Relaxed surfaces of ThSi2 (I41/amd)

Miller indices refer to the conventional cell with roughly a = 4.1 Å, c = 14.3 Å. A slab's termination, or an adsorbate's site, needn't be the most stable one. Unless it was free, the lattice is the bulk crystal's, which may come from another functional.

A (001) slab (4 Si and 2 Th atoms), relaxed in RPBE:
6
Lattice="4.1483 0 0 0 4.1483 0 0 0 21.6801" pbc="T T F"
Si 0 2.074 7.946
Th 2.074 0 9.003
Si 0 2.074 10.254
Si 2.074 2.074 11.426
Th 0 0 12.677
Si 2.074 2.074 13.734

A (001) slab with C added as an adsorbate (1 C, 8 Si and 4 Th atoms), relaxed in RPBE with the first 6 atoms held:
13
Lattice="4.1483 4.1483 0 -4.1483 4.1483 0 0 0 21.6801" pbc="T T F"
Si 0 2.074 6.696
Si 0 6.222 6.696
Th -2.074 4.148 7.753
Th 2.074 4.148 7.753
Si 0 2.074 9.004
Si 0 6.222 9.004
Si 2.074 2.089 10.183
Si 2.074 6.207 10.183
Th -4.103 4.149 11.447
Th -0.046 4.148 11.446
Si 2.075 2.296 12.662
Si 2.073 6.002 12.663
C 2.074 4.149 12.795

A (107) slab (16 Si and 8 Th atoms), relaxed in RPBE:
24
Lattice="4.1483 0 0 -2.0741 16.2425 0 0 0 21.9669" pbc="T T F"
Si 2.074 4.71 7.955
Si 2.074 9.273 8.142
Th 0 6.942 8.286
Si 2.074 11.704 8.255
Si 0 0.08 8.545
Th 0 13.97 8.646
Si 2.074 0.737 9.533
Th 0 3.127 9.669
Si 2.074 5.603 10.121
Si 2.074 8.028 10.216
Th 0 10.311 10.297
Si 2.074 12.609 10.457
Si 0 13.204 11.51
Th 2.074 15.502 11.67
Si 2.074 1.542 11.751
Si 2.074 3.967 11.846
Th 0 6.443 12.298
Si 2.074 8.833 12.434
Th 2.074 11.843 13.321
Si 0 9.491 13.422
Th 0 2.629 13.681
Si 0 14.108 13.712
Si 2.074 0.297 13.824
Si 2.074 4.861 14.012

A (107) slab with C added as an adsorbate (1 C, 32 Si and 16 Th atoms), relaxed in RPBE with the first 24 atoms held:
49
Lattice="8.2966 0 0 -2.0741 16.2425 0 0 0 21.9669" pbc="T T F"
Si 2.074 4.71 6.705
Si 6.222 4.71 6.705
Si 2.074 9.273 6.892
Si 6.222 9.273 6.892
Th 0 6.942 7.036
Th 4.148 6.942 7.036
Si 2.074 11.704 7.005
Si 6.222 11.704 7.005
Si 0 0.08 7.295
Si 4.148 0.08 7.295
Th 0 13.97 7.396
Th 4.148 13.97 7.396
Si 2.074 0.737 8.283
Si 6.222 0.737 8.283
Th 0 3.127 8.419
Th 4.148 3.127 8.419
Si 2.074 5.603 8.871
Si 6.222 5.603 8.871
Si 2.074 8.028 8.966
Si 6.222 8.028 8.966
Th 0 10.311 9.047
Th 4.148 10.311 9.047
Si 2.074 12.609 9.207
Si 6.222 12.609 9.207
Si -0.004 13.202 10.26
Si 4.148 13.196 10.256
Th 2.072 15.483 10.392
Th 6.22 15.499 10.428
Si 2.105 1.543 10.489
Si 6.185 1.543 10.49
Si 2.095 3.976 10.615
Si 6.2 3.978 10.615
Th 0.001 6.471 11.044
Th 4.148 6.459 11.037
Si 2.074 8.839 11.183
Si 6.223 8.833 11.189
Th 2.076 11.838 12.067
Th 6.22 11.854 12.071
Si -0.004 9.515 12.159
Si 4.151 9.477 12.178
Th 0 2.541 12.446
Th 4.149 2.695 12.449
Si 0.007 14.103 12.461
Si 4.143 14.102 12.46
Si 2.144 0.294 12.559
Si 6.148 0.291 12.558
Si 1.868 4.865 12.925
Si 6.429 4.865 12.926
C 0 4.92 13.041

A (107) slab with C added as an adsorbate (1 C, 32 Si and 16 Th atoms), relaxed in RPBE with the first 24 atoms held:
49
Lattice="8.2966 0 0 -2.0741 16.2425 0 0 0 21.9669" pbc="T T F"
Si 2.074 4.71 6.705
Si 6.222 4.71 6.705
Si 2.074 9.273 6.892
Si 6.222 9.273 6.892
Th 0 6.942 7.036
Th 4.148 6.942 7.036
Si 2.074 11.704 7.005
Si 6.222 11.704 7.005
Si 0 0.08 7.295
Si 4.148 0.08 7.295
Th 0 13.97 7.396
Th 4.148 13.97 7.396
Si 2.074 0.737 8.283
Si 6.222 0.737 8.283
Th 0 3.127 8.419
Th 4.148 3.127 8.419
Si 2.074 5.603 8.871
Si 6.222 5.603 8.871
Si 2.074 8.028 8.966
Si 6.222 8.028 8.966
Th 0 10.311 9.047
Th 4.148 10.311 9.047
Si 2.074 12.609 9.207
Si 6.222 12.609 9.207
Si 0 13.216 10.245
Si 4.148 13.175 10.271
Th 2.079 15.513 10.394
Th 6.218 15.513 10.395
Si 2.073 1.531 10.51
Si 6.222 1.545 10.5
Si 2.075 3.953 10.592
Si 6.221 3.963 10.592
Th 0.002 6.44 11.038
Th 4.148 6.442 11.044
Si 2.095 8.822 11.171
Si 6.2 8.82 11.172
Si -0.001 9.398 12.155
Si 4.148 9.516 12.171
Th 1.896 11.873 12.272
Th 6.402 11.872 12.272
Th -0.004 2.646 12.432
Th 4.154 2.642 12.432
Si -0.004 14.235 12.438
Si 4.15 14.109 12.461
Si 6.222 0.289 12.56
Si 2.072 0.354 12.617
Si 2.076 4.866 12.75
Si 6.221 4.869 12.755
C 0 12.685 13.39

A (103) slab (12 Si and 6 Th atoms), relaxed in RPBE:
18
Lattice="4.1483 0 0 -2.0741 9.5779 0 0 0 24.2974" pbc="T T F"
Si 2.074 9.172 8.005
Si 0.001 3.715 8.546
Th 0 6.996 8.791
Si 2.075 4.698 9.193
Th 2.075 1.48 9.44
Si 2.075 8.759 10.295
Si 2.075 6.424 10.953
Th -0.001 4.245 11.735
Si 0 1.073 11.778
Si 2.075 1.985 12.52
Th 0.001 8.391 12.562
Si 2.073 6.212 13.344
Si 2.073 3.877 14.002
Th -0.001 1.579 14.857
Si 2.073 7.939 15.105
Th 0 5.64 15.506
Si -0.001 8.921 15.751
Si 2.074 3.464 16.292

A (103) slab with C added as an adsorbate (1 C, 24 Si and 12 Th atoms), relaxed in RPBE with the first 22 atoms held:
37
Lattice="8.2966 0 0 -2.0741 9.5779 0 0 0 24.2974" pbc="T T F"
Si 2.074 9.172 6.755
Si 6.223 9.172 6.755
Si 0.001 3.715 7.296
Si 4.149 3.715 7.296
Th 0 6.996 7.541
Th 4.148 6.996 7.541
Si 2.075 4.698 7.943
Si 6.224 4.698 7.943
Th 2.075 1.48 8.19
Th 6.223 1.48 8.19
Si 2.075 8.759 9.045
Si 6.224 8.759 9.045
Si 2.075 6.424 9.703
Si 6.223 6.424 9.703
Si 0 1.073 10.528
Si 4.148 1.073 10.528
Th -0.001 4.245 10.485
Th 4.147 4.245 10.485
Si 2.075 1.985 11.27
Si 6.223 1.985 11.27
Th 0.001 8.391 11.312
Th 4.149 8.391 11.312
Si 2.097 6.206 12.086
Si 6.2 6.215 12.085
Si 2.097 3.866 12.795
Si 6.2 3.875 12.793
Th -0.007 1.578 13.623
Th 4.156 1.576 13.599
Si 2.079 7.947 13.822
Si 6.215 7.944 13.838
Th 4.149 5.647 14.294
Th 0.002 5.688 14.256
Si 0.01 8.935 14.499
Si 4.14 8.901 14.528
Si 1.862 3.473 15.217
Si 6.434 3.469 15.214
C -0.001 3.433 15.318

A (103) slab with C added as an adsorbate (1 C, 24 Si and 12 Th atoms), relaxed in RPBE with the first 22 atoms held:
37
Lattice="8.2966 0 0 -2.0741 9.5779 0 0 0 24.2974" pbc="T T F"
Si 2.074 9.172 6.755
Si 6.223 9.172 6.755
Si 0.001 3.715 7.296
Si 4.149 3.715 7.296
Th 0 6.996 7.541
Th 4.148 6.996 7.541
Si 2.075 4.698 7.943
Si 6.224 4.698 7.943
Th 2.075 1.48 8.19
Th 6.223 1.48 8.19
Si 2.075 8.759 9.045
Si 6.224 8.759 9.045
Si 2.075 6.424 9.703
Si 6.223 6.424 9.703
Si 0 1.073 10.528
Si 4.148 1.073 10.528
Th -0.001 4.245 10.485
Th 4.147 4.245 10.485
Si 2.075 1.985 11.27
Si 6.223 1.985 11.27
Th 0.001 8.391 11.312
Th 4.149 8.391 11.312
Si 2.068 6.222 12.117
Si 6.227 6.249 12.115
Si 6.205 3.891 12.739
Si 2.089 3.904 12.765
Th -0.024 1.602 13.628
Th 4.178 1.572 13.625
Si 1.937 8.001 13.989
Si 6.373 8.018 13.952
Th 4.143 5.653 14.247
Th 0.001 5.561 14.251
Si 4.154 8.895 14.424
C 2.082 1.493 15.009
Si 6.196 3.486 15.042
Si 2.092 3.363 15.148
Si -0.003 9.262 15.175
